Relaxed structures: P-3m1 PdTe2(0001) on R-3 Ba2BiSbO6(0001)

9 cells of PdTe2(0001) on 4 of Ba2BiSbO6(0001), with [2-1-10] along [11-20]; the film is strained by −0.3% and −0.3% in the plane and +0.6% along its normal. The learned potential PET-MAD placed the film on the substrate, for up to three pairs of terminations. DFT then relaxed up to 6 Å on each side of the interface, with the rest of the substrate held and the rest of the film rigid, and the same atoms of each slab alone.

The interface (32 Ba, 16 Bi, 96 O, 27 Pd, 16 Sb and 54 Te atoms), relaxed in r2SCAN+rVV10:
241
Lattice="-12.1319 0 0 6.0659 -10.5065 0 0 0 48" pbc="T T F"
Bi 0.062 -7.048 6.593
Bi -2.971 -1.795 6.593
O 1.267 -8.379 7.64
O -1.766 -3.126 7.64
Ba -5.725 -10.369 7.665
O 4.149 -7.696 7.684
O -1.601 -7.581 7.709
O 0.486 -5.339 7.673
Ba -8.758 -5.115 7.665
O 1.116 -2.443 7.684
O -4.634 -2.328 7.709
O -2.547 -0.086 7.673
O -2.872 -10.35 7.758
O -4.491 -7.976 7.83
Ba -3.379 -5.476 7.77
O -5.905 -5.096 7.758
O -7.524 -2.722 7.83
Ba -6.412 -0.223 7.77
Sb 3.019 -8.781 8.773
Sb -3.025 -8.748 8.829
Sb -6.058 -3.494 8.829
Sb -0.014 -3.528 8.773
O 1.773 -9.891 9.828
Ba -6.123 -7.046 9.824
O -1.26 -4.638 9.828
Ba -9.156 -1.793 9.824
O 4.556 -9.373 9.925
O -1.462 -9.34 9.933
O -4.495 -4.087 9.933
O 1.523 -4.12 9.925
O -4.303 -9.758 10.025
O -3.169 -7.15 10.041
O 2.675 -7.225 9.998
O -7.336 -4.504 10.025
O -0.358 -1.972 9.998
O -6.202 -1.897 10.041
Ba 0.003 -7.006 10.16
Ba -3.03 -1.753 10.16
Bi -9.094 -5.257 11.284
Bi -3.047 -5.273 11.31
Bi -12.127 -0.004 11.284
Bi -6.08 -0.02 11.31
Ba -3.033 -8.755 12.501
Ba 3.033 -8.755 12.501
Ba -6.066 -3.502 12.501
Ba 0 -3.502 12.501
O -5.778 -8.614 12.586
O 0.288 -8.614 12.586
O -7.604 -6.449 12.586
O -1.538 -6.449 12.586
O -4.816 -5.95 12.586
O 1.25 -5.95 12.586
O -8.811 -3.36 12.586
O -2.745 -3.36 12.586
O -10.637 -1.196 12.586
O -4.571 -1.196 12.586
O -7.849 -0.697 12.586
O -1.783 -0.697 12.586
Sb -6.066 -7.004 13.735
Sb 0 -7.004 13.735
Sb -9.099 -1.751 13.735
Sb -3.033 -1.751 13.735
O -7.316 -8.058 14.883
O -1.25 -8.058 14.883
O -4.528 -7.56 14.883
O 1.538 -7.56 14.883
O -6.354 -5.395 14.883
O -0.288 -5.395 14.883
O -10.349 -2.805 14.883
O -4.283 -2.805 14.883
O -7.561 -2.307 14.883
O -1.495 -2.307 14.883
O -9.387 -0.142 14.883
O -3.321 -0.142 14.883
Ba -3.033 -5.253 14.969
Ba 3.033 -5.253 14.969
Ba -6.066 0 14.969
Ba 0 0 14.969
Bi -3.033 -8.755 16.18
Bi 3.033 -8.755 16.18
Bi -6.066 -3.502 16.18
Bi 0 -3.502 16.18
Ba -6.066 -7.004 17.391
Ba 0 -7.004 17.391
Ba -9.099 -1.751 17.391
Ba -3.033 -1.751 17.391
O -1.538 -9.951 17.476
O 4.528 -9.951 17.476
O -4.816 -9.453 17.476
O 1.25 -9.453 17.476
O -2.745 -6.863 17.476
O 3.321 -6.863 17.476
O -4.571 -4.698 17.476
O 1.495 -4.698 17.476
O -7.849 -4.199 17.476
O -1.783 -4.199 17.476
O -5.778 -1.609 17.476
O 0.288 -1.609 17.476
Sb -3.033 -5.253 18.625
Sb 3.033 -5.253 18.625
Sb -6.066 0 18.625
Sb 0 0 18.625
O -6.354 -8.897 19.773
O -0.288 -8.897 19.773
O -4.283 -6.307 19.773
O 1.783 -6.307 19.773
O -7.561 -5.809 19.773
O -1.495 -5.809 19.773
O -9.387 -3.644 19.773
O -3.321 -3.644 19.773
O -7.316 -1.054 19.773
O -1.25 -1.054 19.773
O -10.594 -0.555 19.773
O -4.528 -0.555 19.773
Ba -3.033 -8.755 19.858
Ba 3.033 -8.755 19.858
Ba -6.066 -3.502 19.858
Ba 0 -3.502 19.858
Bi -6.071 -6.998 21.089
Bi 0.013 -6.982 21.063
Bi -9.102 -1.771 21.084
Bi -3.028 -1.735 21.068
Ba -0.011 -10.492 22.178
Ba -3.02 -5.238 22.186
O 3.16 -10.362 22.292
O -1.829 -7.693 22.334
O -5.712 -5.066 22.281
O 0.133 -5.11 22.297
O -7.599 -2.952 22.335
O 1.3 -2.508 22.309
O -2.76 -10.356 22.375
O -4.588 -8.152 22.374
O 1.491 -8.127 22.392
O 4.35 -7.78 22.355
O -1.537 -2.866 22.384
O -4.835 -2.417 22.383
Ba -6.033 -10.477 22.485
Ba -9.038 -5.243 22.554
Sb 3.013 -8.78 23.53
Sb -3.033 -8.716 23.536
Sb -6.05 -3.501 23.521
Sb 0 -3.507 23.513
O 4.463 -9.567 24.54
O 1.467 -4.269 24.518
O -6.535 -1.712 24.517
O 1.558 -9.932 24.582
O -1.274 -9.128 24.551
O 2.878 -7.191 24.618
O -3.42 -6.9 24.555
O -7.154 -4.605 24.611
O -1.409 -4.627 24.579
O -4.282 -3.894 24.585
O -0.127 -1.893 24.573
O -4.201 -9.716 24.669
Ba 0.368 -6.773 24.678
Ba -9.48 -1.828 24.736
Ba -2.659 -1.522 24.686
Ba -6.359 -7.229 24.782
Bi -3.074 -5.191 25.7
Bi -6.208 0 25.659
Te -2.659 -9.858 28.246
Te -6.709 -2.793 28.234
Te 1.391 -2.808 28.24
Te 5.428 -9.838 28.277
Te -4.799 -6.386 28.324
Te -0.626 -6.344 28.284
Te 3.395 -6.315 28.265
Te -2.662 -2.755 28.293
Te 1.486 -9.776 28.414
Pd -2.684 -7.505 29.629
Pd -8.724 -3.968 29.633
Pd -4.702 -3.989 29.624
Pd -0.634 -3.977 29.627
Pd -6.763 -7.518 29.71
Pd 1.398 -7.452 29.719
Pd -10.741 -0.494 29.655
Pd -6.685 -0.473 29.666
Pd -2.619 -0.477 29.747
Te -4.696 -8.67 31.028
Te -0.668 -8.64 31.032
Te -6.731 -5.145 31.008
Te -2.673 -5.149 31.007
Te 1.388 -5.102 31.018
Te -4.691 -1.67 31.04
Te -0.601 -1.664 31.046
Te -8.716 -1.641 30.991
Te 3.387 -8.647 31.088
Te -2.652 -9.825 33.476
Te 1.392 -9.825 33.476
Te 5.436 -9.825 33.476
Te -4.674 -6.323 33.476
Te -0.63 -6.323 33.476
Te 3.414 -6.323 33.476
Te -6.696 -2.821 33.476
Te -2.652 -2.821 33.476
Te 1.392 -2.821 33.476
Pd -6.696 -7.491 34.851
Pd -2.652 -7.491 34.851
Pd 1.392 -7.491 34.851
Pd -8.718 -3.988 34.851
Pd -4.674 -3.988 34.851
Pd -0.63 -3.988 34.851
Pd -10.74 -0.486 34.851
Pd -6.696 -0.486 34.851
Pd -2.652 -0.486 34.851
Te -4.674 -8.658 36.226
Te -0.63 -8.658 36.226
Te 3.414 -8.658 36.226
Te -6.696 -5.156 36.226
Te -2.652 -5.156 36.226
Te 1.392 -5.156 36.226
Te -8.718 -1.654 36.226
Te -4.674 -1.654 36.226
Te -0.63 -1.654 36.226
Te -2.653 -9.831 38.692
Te 1.391 -9.831 38.692
Te 5.435 -9.831 38.692
Te -4.675 -6.329 38.692
Te -0.631 -6.329 38.692
Te 3.413 -6.329 38.692
Te -6.697 -2.827 38.692
Te -2.653 -2.827 38.692
Te 1.391 -2.827 38.692
Pd -6.695 -7.496 40.043
Pd -2.651 -7.496 40.043
Pd 1.392 -7.496 40.043
Pd -8.717 -3.994 40.043
Pd -4.673 -3.994 40.043
Pd -0.63 -3.994 40.043
Pd -10.739 -0.491 40.043
Pd -6.695 -0.491 40.043
Pd -2.651 -0.491 40.043
Te -4.672 -8.664 41.419
Te -0.628 -8.664 41.419
Te 3.416 -8.664 41.419
Te -6.694 -5.162 41.419
Te -2.65 -5.162 41.419
Te 1.394 -5.162 41.419
Te -8.716 -1.659 41.419
Te -4.672 -1.659 41.419
Te -0.628 -1.659 41.419

The strained slab of P-3m1 PdTe2(0001) alone (27 Pd and 54 Te atoms), relaxed in r2SCAN+rVV10:
81
Lattice="-12.1319 0 0 6.0659 -10.5065 0 0 0 26.88" pbc="T T F"
Te -2.66 -9.817 6.873
Te 1.383 -9.817 6.873
Te 5.426 -9.817 6.874
Te -4.683 -6.314 6.875
Te -0.639 -6.315 6.874
Te 3.405 -6.316 6.874
Te -6.704 -2.813 6.873
Te -2.661 -2.812 6.873
Te 1.382 -2.813 6.876
Pd -6.704 -7.484 8.248
Pd -2.66 -7.484 8.248
Pd 1.383 -7.484 8.248
Pd -8.726 -3.982 8.248
Pd -4.682 -3.98 8.248
Pd -0.641 -3.982 8.248
Pd -10.748 -0.477 8.248
Pd -6.705 -0.479 8.249
Pd -2.662 -0.479 8.248
Te -4.683 -8.648 9.597
Te -0.639 -8.649 9.597
Te 3.405 -8.649 9.596
Te -6.704 -5.148 9.596
Te -2.663 -5.148 9.596
Te 1.382 -5.148 9.595
Te -8.728 -1.646 9.596
Te -4.684 -1.645 9.598
Te -0.64 -1.645 9.595
Te -2.658 -9.816 12.064
Te 1.386 -9.816 12.064
Te 5.43 -9.816 12.064
Te -4.68 -6.314 12.064
Te -0.636 -6.314 12.064
Te 3.408 -6.314 12.064
Te -6.702 -2.811 12.064
Te -2.658 -2.811 12.064
Te 1.386 -2.811 12.064
Pd -6.702 -7.481 13.439
Pd -2.658 -7.481 13.439
Pd 1.386 -7.481 13.439
Pd -8.724 -3.979 13.439
Pd -4.68 -3.979 13.439
Pd -0.636 -3.979 13.439
Pd -10.746 -0.477 13.439
Pd -6.702 -0.477 13.439
Pd -2.658 -0.477 13.439
Te -4.68 -8.649 14.814
Te -0.636 -8.649 14.814
Te 3.408 -8.649 14.814
Te -6.702 -5.146 14.814
Te -2.658 -5.146 14.814
Te 1.386 -5.146 14.814
Te -8.724 -1.644 14.814
Te -4.68 -1.644 14.814
Te -0.636 -1.644 14.814
Te -2.659 -9.822 17.28
Te 1.385 -9.822 17.28
Te 5.429 -9.822 17.28
Te -4.681 -6.319 17.28
Te -0.637 -6.319 17.28
Te 3.407 -6.319 17.28
Te -6.703 -2.817 17.28
Te -2.659 -2.817 17.28
Te 1.385 -2.817 17.28
Pd -6.701 -7.486 18.631
Pd -2.657 -7.486 18.631
Pd 1.387 -7.486 18.631
Pd -8.723 -3.984 18.631
Pd -4.679 -3.984 18.631
Pd -0.635 -3.984 18.631
Pd -10.745 -0.482 18.631
Pd -6.701 -0.482 18.631
Pd -2.657 -0.482 18.631
Te -4.677 -8.654 20.007
Te -0.633 -8.654 20.007
Te 3.411 -8.654 20.007
Te -6.699 -5.152 20.007
Te -2.655 -5.152 20.007
Te 1.389 -5.152 20.007
Te -8.721 -1.65 20.007
Te -4.677 -1.65 20.007
Te -0.633 -1.65 20.007
